Relaxed structures: AgRe on amorphous ZrO2

The learned potential PET-MAD made the oxide and the electrode by melting and quenching. DFT then relaxed the atoms toward forces of 0.1 eV/Å.

A periodic stack of oxide and electrode (Ag38O84Re38Zr42), relaxed in r2SCAN:
202
Lattice="10.5 0 0 0 10.5 0 0 0 27.2643" pbc="T T T"
O 3.108 7.374 0.253
Zr 9.579 9.39 0.382
Zr 1.306 6.031 0.516
O 8.057 7.441 0.477
Zr 9.925 2.499 0.706
O 3.311 0.446 1.021
O 0.204 0.522 1.027
Zr 6.804 1.014 0.975
O 5.116 2.684 1.149
O 0.37 4.375 1.117
O 0.208 7.679 1.148
O 7.906 2.852 1.407
O 5.177 8.688 1.449
O 7.856 9.806 1.549
Zr 6.549 4.371 1.601
O 5.05 5.946 1.66
O 2.468 2.625 1.922
Zr 7.08 7.957 2.159
O 2.21 6.019 2.329
O 2.451 8.892 2.277
Zr 1.738 0.309 2.376
O 7.614 5.842 2.561
Zr 3.879 7.422 2.586
O 10.392 2.449 2.849
O 5.909 0.891 2.899
Zr 4.314 2.385 3.13
Zr 1.257 4.06 3.135
Zr 0.883 7.696 3.308
O 0.305 9.687 3.39
O 5.824 3.837 3.49
O 0.038 5.774 3.617
O 8.574 8.014 3.597
O 5.587 7.73 3.792
O 2.881 0.942 3.95
O 8.486 0.663 3.993
O 3.15 3.961 4.029
Zr 8.646 6.014 4.266
O 2.697 7.5 4.359
O 8.415 4.053 4.647
Zr 9.531 2.314 4.794
Zr 6.597 0.602 4.856
O 0.783 3.454 5.03
Zr 9.483 9.596 5.026
O 5 2.022 5.118
O 0.227 7.927 5.333
Zr 6.353 3.873 5.464
O 7.008 6.073 5.606
O 7.544 9.331 5.724
O 5.069 9.919 5.7
Zr 5.947 7.876 5.777
Zr 3.377 0.602 5.876
O 10.167 0.742 5.944
O 7.449 2.136 5.913
Zr 2.769 4.034 6.03
Zr 2.277 7.645 6.328
O 4.726 4.385 6.476
O 1.87 5.692 6.604
O 4.267 7.445 6.647
O 2.255 9.676 6.6
O 2.66 2.202 6.797
Ag 9.715 0.73 8.181
Ag 6.833 1.73 8.32
Ag 5.016 9.918 8.29
Ag 9.123 3.562 8.484
Ag 0.537 5.681 8.495
Ag 1.305 2.739 8.604
Ag 8.361 6.483 8.666
Ag 4.605 3.556 8.788
Ag 2.26 0.044 8.948
Ag 7.598 9.237 8.956
Ag 5.547 6.908 9.261
Ag 0.028 8.501 9.27
Ag 2.78 7.904 9.67
Ag 7.035 4.249 10.004
Ag 2.705 5.185 10.111
Re 5.138 1.242 10.485
Re 8.385 1.564 10.665
Re 0.127 0.513 10.764
Re 2.958 2.333 10.781
Ag 0.09 3.404 10.928
Re 5.016 9.226 10.912
Ag 10.482 6.233 11.091
Re 7.601 6.659 11.328
Re 8.738 9.152 11.457
Re 4.764 4.202 11.749
Re 2.729 10.152 11.674
Re 6.842 0.253 12.15
Re 4.881 6.669 12.073
Re 6.734 2.861 12.367
Ag 2.22 7.329 12.354
Ag 2.008 4.33 12.715
Re 1.35 1.551 12.751
Re 8.791 4.497 12.779
Re 0.425 9.401 12.761
Re 4.02 1.828 12.971
Re 9.247 1.76 13.049
Re 6.743 8.285 13.004
Re 9.155 7.23 13.28
Re 4.547 9.783 13.434
Re 6.655 5.697 13.676
Re 3.87 5.793 14.164
Re 8.468 9.932 14.189
Re 5.206 3.522 14.398
Re 1.098 6.233 14.646
Re 6.175 0.958 14.65
Ag 0.301 3.428 14.672
Re 2.405 9.097 14.665
Re 7.76 3.317 14.79
Re 0.418 0.447 14.857
Re 5.131 7.834 15.027
Re 2.979 1.159 15.138
Re 9.159 5.603 15.18
Re 10.429 8.37 15.249
Re 7.642 7.719 15.512
Re 8.641 1.287 15.914
Re 2.709 7.105 16.151
Ag 3.194 3.843 16.323
Re 4.522 9.945 16.283
Ag 5.777 5.378 16.354
Re 6.978 9.953 16.541
Ag 0.886 2.238 17.004
Ag 5.93 2.489 17.04
Ag 0.788 5.072 17.209
Ag 1.57 9.899 17.27
Ag 8.964 3.626 17.455
Ag 8.845 6.508 17.903
Ag 9.393 9.255 17.88
Ag 3.356 1.509 18.027
Ag 6.032 7.586 17.994
Ag 3.648 5.801 18.387
Ag 0.998 7.431 18.493
Ag 8.012 1.18 18.674
Ag 6.736 4.8 18.685
Ag 3.496 8.587 18.689
Ag 5.534 10.405 18.825
Ag 0.21 0.869 19.185
O 6.276 3.275 20.377
O 4.29 5.385 20.662
O 8.053 5.286 20.827
Zr 10.129 5.428 20.837
O 5.156 0.251 20.968
O 3.163 2.197 20.968
O 0.701 7.21 21.016
O 1.59 4.761 21.066
Zr 6.237 6.394 21.111
O 6.748 8.266 21.103
O 7.83 1.26 21.16
O 9.964 3.321 21.296
Zr 0.446 9.264 21.276
O 1.114 0.685 21.403
O 2.586 8.871 21.44
Zr 4.665 3.49 21.481
Zr 2.722 6.545 21.531
Zr 7.89 3.211 21.631
Zr 3.327 0.225 21.787
Zr 6.857 10.159 21.909
Zr 1.425 2.886 22.035
O 9.014 9.393 21.992
O 4.596 7.195 22.319
O 6.166 4.839 22.602
O 9.845 5.662 22.774
O 3.188 3.986 22.879
O 5.54 2.446 23.139
O 0.673 9.083 23.425
O 4.865 10.033 23.399
O 2.544 1.198 23.466
O 2.241 6.465 23.516
O 8.261 3.384 23.695
O 7.472 0.376 23.872
O 0.876 3.642 23.937
O 6.978 8.238 23.969
Zr 9.111 9.37 23.996
Zr 4.909 8.037 24.056
O 10.039 0.731 24.444
Zr 6.128 4.208 24.567
Zr 9.674 4.993 24.557
Zr 5.13 1.194 24.723
Zr 2.602 4.558 24.659
O 4.56 5.666 24.815
O 9.621 7.378 24.848
Zr 1.276 7.771 24.811
O 7.711 5.538 24.976
Zr 1.473 0.618 25.106
Zr 8.471 1.87 25.102
O 3.215 8.581 25.137
O 4.083 3.029 25.34
O 6.565 2.402 25.606
O 0.969 5.823 25.682
Zr 7.591 7.406 25.798
O 3.456 0.601 25.873
O 8.471 9.285 25.989
O 9.458 3.407 26.099
O 5.524 7.734 26.148
O 0.816 9.399 26.123
O 1.378 2.105 26.483
O 5.721 0.135 26.734
O 2.945 4.662 26.941
O 6.196 4.815 26.882
Zr 4.55 5.991 26.913
O 8.611 1.071 27.047
Zr 4.036 9.374 27.128
Zr 3.272 2.354 27.24

A periodic stack of oxide and electrode (Ag38O84Re38Zr42), relaxed in r2SCAN:
202
Lattice="10.5 0 0 0 10.5 0 0 0 27.705" pbc="T T T"
Zr 2.593 3.616 0.188
O 6.302 10.181 0.249
Zr 7.575 1.417 0.398
Zr 7.211 6.175 0.434
O 3.425 1.689 0.54
Zr 9.816 3.712 0.623
O 1.108 4.903 1.047
O 3.249 6.839 1.284
O 0.495 7.623 1.305
Zr 9.419 9.17 1.407
O 0.568 2.438 1.553
O 8.133 3.122 1.621
O 9.033 5.509 1.559
Zr 2.396 8.846 1.705
O 6.097 1.559 2.006
O 3.71 3.75 2.07
O 6.245 5.454 2.088
O 0.734 10.03 2.103
O 8.752 0.522 2.257
O 3.841 10.167 2.377
Zr 4.173 1.785 2.535
O 8.284 8.108 2.591
Zr 4.157 5.64 2.73
Zr 0.433 6.055 2.723
Zr 0.226 1.264 3.088
Zr 7.822 4.583 3.162
O 2.236 1.682 3.581
O 2.65 8.235 3.594
O 2.151 5.464 3.741
O 6.372 9.879 3.668
Zr 7.365 1.191 3.789
O 5.007 7.227 3.755
O 6.547 3.261 3.907
O 9.721 4.986 3.984
O 9.199 2.348 4.065
Zr 4.512 9.279 4.224
O 0.161 7.405 4.315
O 4.63 1.292 4.546
Zr 7.583 8.405 4.472
O 4.457 4.74 4.646
O 7.48 6.188 4.679
O 8.608 10.148 4.826
O 0.507 0.629 5.259
Zr 2.534 1.298 5.513
Zr 1.864 7.798 5.473
Zr 2.47 4.638 5.638
O 3.102 9.785 5.602
Zr 5.598 3.021 5.712
Zr 5.444 6.374 5.691
O 5.879 8.368 5.75
O 7.228 1.839 5.841
O 1.106 3.108 5.758
Zr 9.509 6.1 5.766
Zr 9.622 2.541 6.056
O 3.431 6.601 6.195
O 8.759 7.962 6.234
O 3.575 2.922 6.325
O 0.983 5.939 6.276
Zr 9.755 9.855 6.476
O 6.115 4.706 6.636
O 9.078 4.345 6.692
O 0.894 8.814 6.845
O 9.448 1.103 7.421
Ag 5.658 4.67 8.782
Ag 2.901 0.357 8.872
Ag 3.314 6.375 8.855
Ag 5.928 7.498 8.945
Ag 8.699 4.656 8.973
Ag 7.369 2.145 9.064
Ag 1.043 8.412 9.156
Ag 8.845 7.413 9.326
Ag 5.672 10.421 9.273
Ag 3.182 3.203 9.484
Ag 0.986 4.874 9.559
Ag 0.546 2.024 9.684
Ag 8.976 10.346 9.726
Ag 3.919 8.651 10.649
Re 5.536 3.097 11.044
Re 7.053 5.721 11.026
Ag 7.085 8.713 11.093
Ag 1.453 10.285 11.143
Re 4.512 5.618 11.237
Ag 1.809 6.84 11.264
Re 3.968 1.046 11.412
Re 6.935 1.034 11.646
Re 9.614 5.619 11.58
Re 8.164 3.442 11.661
Ag 9.881 8.527 11.687
Re 0.462 3.59 12.116
Re 9.769 1.188 12.172
Re 3.24 3.853 12.488
Re 5.449 7.252 12.865
Re 5.265 9.939 12.962
Re 6.362 4.463 13.227
Re 2.21 1.533 13.323
Re 2.74 8.891 13.278
Re 5.133 2.083 13.449
Re 7.986 6.908 13.356
Re 8.107 9.88 13.493
Re 3.09 6.335 13.698
Re 0.341 6.691 13.65
Re 7.836 2.062 13.849
Re 0.364 10.029 13.83
Re 9.126 4.405 13.96
Re 1.398 4.308 14.408
Re 10.415 2.077 14.503
Re 3.464 0.217 14.861
Re 4.108 3.92 14.973
Re 6.138 0.51 15.232
Re 5.375 6.031 15.205
Re 4.404 8.32 15.343
Re 7.001 8.533 15.276
Re 1.71 8.077 15.454
Re 9.506 8.276 15.466
Re 7.858 5.809 15.632
Re 6.515 3.284 15.659
Re 8.839 0.418 15.752
Re 0.057 5.901 15.987
Re 2.675 5.84 16.162
Ag 1.073 0.284 16.453
Ag 9.266 3.398 16.681
Ag 1.601 3.127 16.882
Ag 4.389 1.862 17.008
Ag 6.243 7.12 17.727
Ag 3.176 9.738 17.667
Ag 7.39 1.62 17.848
Ag 5.864 9.819 17.751
Ag 0.727 8.252 18.126
Ag 8.623 9.264 18.096
Ag 3.889 4.334 18.23
Ag 6.809 4.403 18.181
Ag 8.948 6.436 18.256
Ag 3.58 7.171 18.445
Ag 10.138 1.165 18.579
Ag 1.133 5.445 18.591
Ag 2.46 1.662 19.028
Ag 9.293 3.716 19.315
Ag 5.211 2.253 19.575
Ag 5.46 5.914 20.093
O 8.154 9.166 20.554
O 4.795 10.327 20.69
O 1.349 5.523 20.852
Zr 2.676 6.966 21.305
O 1.728 8.833 21.276
Zr 10.015 8.936 21.254
O 6.05 3.693 21.433
Zr 6.502 9.689 21.544
O 10.019 0.384 21.584
O 9.203 3.81 21.569
Zr 3.281 10.148 22.046
O 9.418 6.904 22.079
Zr 0.018 5.165 22.276
Zr 4.343 3.518 22.416
O 3.61 5.402 22.44
O 3.969 8.144 22.377
O 7.314 0.774 22.549
O 3.19 1.82 22.528
O 6.717 8.022 22.715
Zr 7.581 3.668 22.814
O 1.478 6.815 23.236
O 5.074 10.145 23.277
Zr 9.269 0.591 23.422
O 9.938 9.139 23.396
O 1.109 4.169 23.824
O 6.693 5.207 23.84
Zr 8.258 6.801 23.837
O 2.117 10.267 23.823
O 5.798 2.815 23.859
O 9.116 4.867 23.905
Zr 5.164 8.127 24.145
O 8.365 2.412 24.237
O 0.276 1.59 24.378
O 3.617 3.726 24.446
Zr 2.642 5.574 24.408
Zr 6.186 0.899 24.532
Zr 2.329 1.885 24.494
Zr 1.165 8.559 24.521
O 3.179 7.924 25.007
O 7.866 10.317 24.964
O 9.882 7.144 25.075
Zr 9.981 3.371 25.201
O 4.656 6.119 25.172
O 6.998 7.578 25.179
O 3.885 1.139 25.468
Zr 5.57 4.271 25.525
O 5.451 9.569 25.655
O 1.534 2.952 26.271
O 1.995 6.032 26.331
O 6.195 1.824 26.501
O 0.89 8.633 26.46
O 9.933 4.887 26.606
Zr 7.334 9.065 26.551
O 7.012 4.793 26.789
O 9.096 2.438 26.931
Zr 0.108 6.805 26.954
Zr 3.809 7.085 26.961
O 4.151 4.569 27.108
Zr 4.497 0.276 27.202
O 5.77 7.393 27.538
O 8.764 10.255 27.528
O 8.622 7.655 27.588
O 3.401 9.07 27.597

A periodic stack of oxide and electrode (Ag38O84Re38Zr42), relaxed in r2SCAN:
202
Lattice="10.5 0 0 0 10.5 0 0 0 27.1064" pbc="T T T"
O 2.572 1.79 0.099
O 5.237 5.011 0.106
Zr 7.165 9.149 0.067
Zr 3.504 3.755 0.172
Zr 7.228 1.845 0.28
O 9.157 2.852 0.271
O 1.281 7.839 0.416
O 0.483 0.397 0.771
O 9.194 8.476 0.773
O 8.257 0.244 1.004
O 2.583 5.3 1.105
O 7.518 5.671 1.111
O 5.715 10.479 1.227
O 3.004 10.001 1.358
O 10.24 5.527 1.487
Zr 5.513 6.409 1.551
O 0.952 3.022 1.698
O 4.151 7.839 1.841
O 6.812 8.06 1.935
O 7.073 2.763 2.088
Zr 2.115 1.296 2.194
Zr 9.379 3.505 2.243
Zr 2.052 8.287 2.23
O 3.625 3.119 2.27
Zr 8.771 6.847 2.323
Zr 9.659 10.19 2.379
Zr 1.972 4.508 2.967
O 10.353 8.148 3.035
Zr 5.025 9.441 2.99
O 1.237 10.15 3.139
O 9.691 1.679 3.185
Zr 5.408 2.19 3.161
O 8.43 4.949 3.32
O 3.883 0.694 3.365
O 5.491 5.761 3.382
O 1.994 6.551 3.35
O 6.338 0.513 3.794
O 0.153 4.089 3.998
O 3.298 8.735 4.089
O 8.742 9.823 4.121
O 1.936 2.014 4.211
O 8.346 7.084 4.487
O 5.969 8.644 4.699
O 2.815 4.682 4.85
O 5.296 2.996 4.919
Zr 6.097 6.595 5.048
Zr 2.321 10.37 5.052
Zr 0.035 2.217 5.188
Zr 9.145 5.158 5.195
Zr 10.003 8.457 5.239
Zr 2.502 6.808 5.297
Zr 7.23 10.088 5.421
O 0.187 6.44 5.64
O 0.324 0.266 5.676
O 8.843 3.197 5.828
O 7.099 5.087 5.931
O 1.539 8.567 5.876
Zr 3.265 2.982 6.023
O 4.364 6.728 5.971
O 3.322 0.958 6.346
O 1.311 3.065 6.532
O 8.624 9.023 6.541
O 6.917 1.205 6.556
Zr 6.565 3.174 6.621
O 4.716 3.379 7.386
Ag 7.856 7.41 8.023
Ag 10.428 0.248 8.152
Ag 5.12 7.983 8.229
Ag 0.293 6.106 8.279
Ag 2.455 7.739 8.446
Ag 0.607 3.309 8.632
Ag 6.589 10.385 8.576
Ag 2.523 1.062 8.762
Ag 8.533 4.568 8.857
Ag 8.423 1.877 9.289
Ag 2.971 5.101 9.289
Ag 6.132 5.713 9.579
Ag 4.64 2.667 9.871
Ag 4.276 10.014 10.172
Ag 9.049 6.819 10.349
Ag 1.361 9.332 10.281
Ag 9.08 9.708 10.39
Ag 6.615 8.42 10.583
Re 0.435 1.527 10.681
Ag 1.171 6.552 10.942
Re 3.986 7.328 10.917
Ag 6.517 0.793 11.194
Ag 7.135 3.519 11.151
Re 10.194 3.8 11.266
Re 2.424 3.599 11.679
Re 4.544 4.961 11.776
Re 2.515 0.996 11.855
Re 9 1.329 12.284
Re 7.226 6.156 12.31
Re 4.667 2.305 12.709
Re 2.808 9.01 12.699
Re 5.312 7.674 13.043
Re 7.895 9.439 13
Re 0.283 9.949 12.954
Re 2.963 6.414 13.089
Re 9.411 7.103 13.075
Re 0.795 5.083 13.29
Re 0.715 2.239 13.418
Re 8.744 4.186 13.398
Re 4.921 10.264 13.409
Re 6.082 4.285 13.707
Re 7.051 1.75 13.923
Re 3.145 3.991 14.189
Re 3.088 1.466 14.4
Re 1.104 7.811 14.355
Re 9.369 0.957 14.755
Re 7.337 7.057 14.758
Re 3.659 8.271 15.05
Re 9.375 8.895 15.059
Re 6.616 9.498 15.141
Re 4.663 5.868 15.242
Re 9.663 5.824 15.287
Re 5.297 2.608 15.619
Re 0.396 3.485 15.559
Re 1.889 5.71 15.645
Re 8.237 3.301 15.785
Ag 1.357 10.241 15.79
Re 4.486 0.074 16.035
Re 6.848 5.254 16.418
Re 7.138 0.992 16.495
Ag 2.464 2.146 17.063
Ag 0.643 7.746 17.197
Ag 5.554 7.908 17.225
Ag 8.334 7.561 17.421
Ag 9.542 10.075 17.592
Ag 4.453 4.342 17.735
Ag 10.073 2.245 17.796
Ag 3.203 6.789 17.85
Ag 9.227 4.986 18.049
Ag 2.954 9.562 18.011
Ag 1.445 4.51 18.075
Ag 4.864 1.39 18.379
Ag 7.142 3.102 18.482
Ag 6.908 9.887 18.636
Ag 6.609 5.955 19.073
Ag 8.837 1.072 19.864
O 1.224 5.622 20.067
O 2.196 9.373 20.343
O 3.759 4.103 20.371
O 4.558 0.971 20.613
O 6.318 9.106 20.716
O 6.639 3.384 20.778
O 9.771 7.996 20.78
Zr 4.242 9.461 20.793
Zr 3.035 5.883 20.901
O 9.284 4.374 21.225
Zr 0.46 9.713 21.183
Zr 4.75 2.769 21.429
O 4.308 7.412 21.435
Zr 10.478 6.107 21.506
O 6.71 6.184 21.58
Zr 7.818 8.213 21.617
O 1.074 1.142 21.945
Zr 10.343 2.718 21.968
Zr 7.496 4.386 22.234
O 1.632 6.911 22.337
O 0.941 4.285 22.618
O 8.802 9.799 22.555
O 3.728 5.201 22.835
O 3.812 9.89 22.758
O 8.961 6.66 22.853
O 3.472 2.358 23.043
O 1.105 9.415 23.041
O 5.886 3.471 23.134
Zr 5.263 6.473 23.137
O 8.819 2.376 23.157
O 6.339 0.748 23.444
O 6.71 8.237 23.465
Zr 2.272 0.643 23.655
Zr 8.313 0.524 24.075
Zr 2.028 7.853 24.144
Zr 2.326 4.091 24.154
O 6.915 5.615 24.244
O 4.109 7.74 24.213
Zr 5.267 9.565 24.225
O 1.357 2.224 24.582
Zr 5.397 2.324 24.711
Zr 8.523 7.235 24.73
O 4.08 0.699 24.966
O 2.028 6.002 25.014
O 0.123 7.64 25.208
O 3.986 3.72 25.276
O 8.59 9.196 25.386
O 1.937 9.695 25.37
O 9.935 0.773 25.467
O 7.048 3.154 25.703
O 6.893 0.481 25.81
O 9.224 5.619 25.887
O 7.053 7.259 26.238
O 5.167 9.118 26.208
O 1.411 4.031 26.27
Zr 7.201 5.104 26.307
Zr 0.027 9.403 26.35
Zr 0.516 2.163 26.593
Zr 0.68 5.983 26.735
Zr 4.141 0.221 26.999
O 5.102 2.13 27.066

A periodic stack of oxide and electrode (Ag38O84Re38Zr42), relaxed in r2SCAN:
202
Lattice="10.5 0 0 0 10.5 0 0 0 27.3685" pbc="T T T"
Zr 4.071 9.57 0.033
O 8.568 0.121 0.068
O 9.025 3.131 0.096
Zr 8.223 5.325 0.062
Zr 7.747 8.777 0.117
Zr 7.108 1.798 0.183
Zr 4.641 5.99 0.324
O 2.652 6.141 0.557
O 0.309 1.375 0.992
O 0.975 3.842 1.142
O 8.866 7.337 1.115
O 4.403 7.95 1.219
O 0.425 9.2 1.325
O 3.071 0.087 1.385
O 3.927 4.227 1.623
O 5.663 1.5 1.725
O 6.673 9.168 1.913
O 8.476 4.667 2.031
O 0.746 6.641 1.958
O 8.067 1.8 2.12
Zr 9.743 2.962 2.13
O 5.96 6.096 2.067
Zr 2.029 5.079 2.266
Zr 1.38 0.31 2.421
Zr 4.412 2.61 2.811
Zr 9.994 7.981 2.917
Zr 5.412 7.832 2.97
Zr 7.07 0.34 3.172
O 2.644 1.784 3.424
O 8.888 9.742 3.364
Zr 7.226 5.202 3.491
O 0.05 1.63 3.551
O 0.281 4.223 3.588
O 3.519 7.204 3.71
O 5.704 3.83 3.9
O 8.47 6.856 3.963
O 0.949 9.454 3.976
O 2.954 4.276 4.172
O 5.453 1.281 4.378
O 6.193 9.214 4.405
O 0.509 6.976 4.649
O 5.982 6.527 4.712
Zr 1.323 2.85 4.798
O 7.996 1.223 4.913
O 8.167 4.121 4.935
Zr 9.766 0.231 5.066
Zr 2.301 7.985 5.086
Zr 4.32 5.359 5.279
Zr 9.869 5.398 5.376
Zr 6.528 2.688 5.66
O 3.344 9.565 5.737
Zr 7.582 7.811 5.813
O 0.72 1.33 5.975
Zr 5.194 10.18 5.976
O 8.986 9.206 6.111
O 0.665 4.191 6.185
O 3.073 6.536 6.266
O 5.309 4.153 6.465
O 8.631 6.372 6.636
O 6.139 8.672 6.923
O 5.839 1.296 6.965
Ag 8.668 2.841 7.917
Ag 8.908 10.225 8.218
Ag 1.615 6.63 8.304
Ag 0.621 1.867 8.386
Ag 1.12 9.632 8.548
Ag 6.759 4.807 8.685
Ag 9.811 5.069 9.09
Ag 4.412 6.163 9.107
Ag 6.503 8.063 9.098
Ag 6.864 1.298 9.174
Ag 2.566 3.974 9.188
Ag 9.63 7.792 9.483
Ag 2.935 8.329 10.066
Ag 2.572 1.254 10.204
Ag 4.982 2.826 10.611
Ag 8.106 3.484 10.648
Ag 5.118 10.356 10.603
Re 9.63 0.683 10.66
Ag 0.531 3.345 10.919
Ag 1.034 6.21 11.04
Ag 7.643 6.318 11.046
Re 7.847 9.39 11.078
Re 0.696 9.419 11.343
Ag 3.653 5.22 11.53
Ag 5.102 7.721 11.549
Re 7.173 1.231 12.072
Re 3.102 10.01 12.347
Re 9.614 7.863 12.479
Re 0.995 1.162 12.628
Ag 6.276 4.26 12.678
Re 3.035 2.698 12.754
Re 9.62 5.074 12.822
Re 9.201 2.52 12.998
Re 2.445 7.597 13.089
Re 9.146 10.317 13.065
Re 5.059 1.226 13.319
Re 6.958 8.577 13.342
Re 2.49 4.959 13.97
Ag 5.026 6.393 13.999
Re 7.907 6.326 14.181
Re 4.492 9.203 14.243
Re 0.933 9.355 14.17
Re 0.958 2.966 14.548
Re 0.275 6.504 14.476
Re 7.113 2.487 14.64
Re 2.661 0.909 14.691
Re 4.422 3.283 14.997
Re 7.064 10.415 15.009
Re 9.121 8.73 15.244
Re 9.277 1.139 15.337
Re 9.205 4.08 15.277
Re 2.689 7.318 15.548
Re 6.623 4.716 15.716
Re 5.005 0.96 16.037
Ag 6.292 7.741 16.196
Re 0.788 0.185 16.362
Re 1.198 4.968 16.353
Re 3.764 5.236 16.395
Re 9.051 6.406 16.44
Re 3.235 9.697 16.463
Re 0.602 8.03 16.747
Re 2.546 2.548 16.752
Re 0.175 2.712 17.147
Ag 7.489 1.82 17.394
Ag 5.202 3.197 17.895
Ag 6.232 9.835 18.001
Ag 8.176 4.411 18.212
Ag 9.143 10.188 18.177
Ag 5.725 5.921 18.303
Ag 3.3 7.44 18.342
Ag 8.111 7.725 18.616
Ag 3.842 0.87 18.68
Ag 0.1 6.046 18.785
Ag 1.498 9.708 18.761
Ag 2.85 4.582 18.864
Ag 9.379 2.217 19.455
O 6.237 6.249 20.553
O 0.996 6.172 20.94
O 1.196 9.392 20.856
O 3.687 0.725 21.027
O 1.838 2.53 21.082
O 3.765 7.856 21.075
O 6.541 9.165 21.246
Zr 8.266 10.27 21.207
Zr 7.444 3.712 21.33
O 7.761 1.74 21.432
O 5.428 3.756 21.377
Zr 0.887 4.258 21.629
Zr 4.492 5.998 21.555
Zr 1.521 0.619 21.861
O 8.516 5.439 21.883
Zr 7.48 7.179 21.88
Zr 1.648 7.815 21.918
O 9.044 8.548 21.954
Zr 4.647 9.672 21.987
Zr 3.926 2.555 22.11
O 2.982 4.554 22.186
O 10.047 0.602 22.272
O 9.698 3.344 22.344
O 2.748 9.566 22.924
O 5.865 6.311 23.05
O 5.11 0.98 23.165
O 3.169 6.885 23.311
O 2.394 1.71 23.41
O 7.783 10.42 23.406
O 7.439 3.518 23.453
O 0.744 5.093 23.536
Zr 8.882 1.753 23.692
O 0.709 8.309 23.696
O 5.29 8.835 23.794
Zr 9.105 4.933 23.894
O 8.229 7.068 23.89
O 4.262 3.454 24.052
Zr 9.273 8.94 24.155
Zr 2.682 5.159 24.383
Zr 2.815 8.464 24.75
Zr 6.036 0.085 24.846
O 9.854 0.28 24.949
O 9.804 3.201 24.896
Zr 6.149 7.143 24.969
Zr 3.187 1.904 25.242
Zr 6.073 3.647 25.183
O 7.361 1.742 25.343
O 7.625 5.129 25.366
O 7.313 8.881 25.414
O 3.801 10.363 25.439
O 1.929 6.659 25.534
O 4.845 5.38 25.656
O 2.241 3.758 25.795
O 4.408 7.839 26.037
O 1.42 1.381 26.139
O 5.049 2.075 26.1
O 9.793 8.453 26.238
Zr 0.44 3.15 26.61
O 10.115 5.506 26.639
O 1.903 9.014 26.572
Zr 0.115 10.36 26.851
O 6.705 6.859 27.016
O 5.969 10.293 26.987
Zr 0.797 7.165 27.246
O 6.566 3.846 27.291
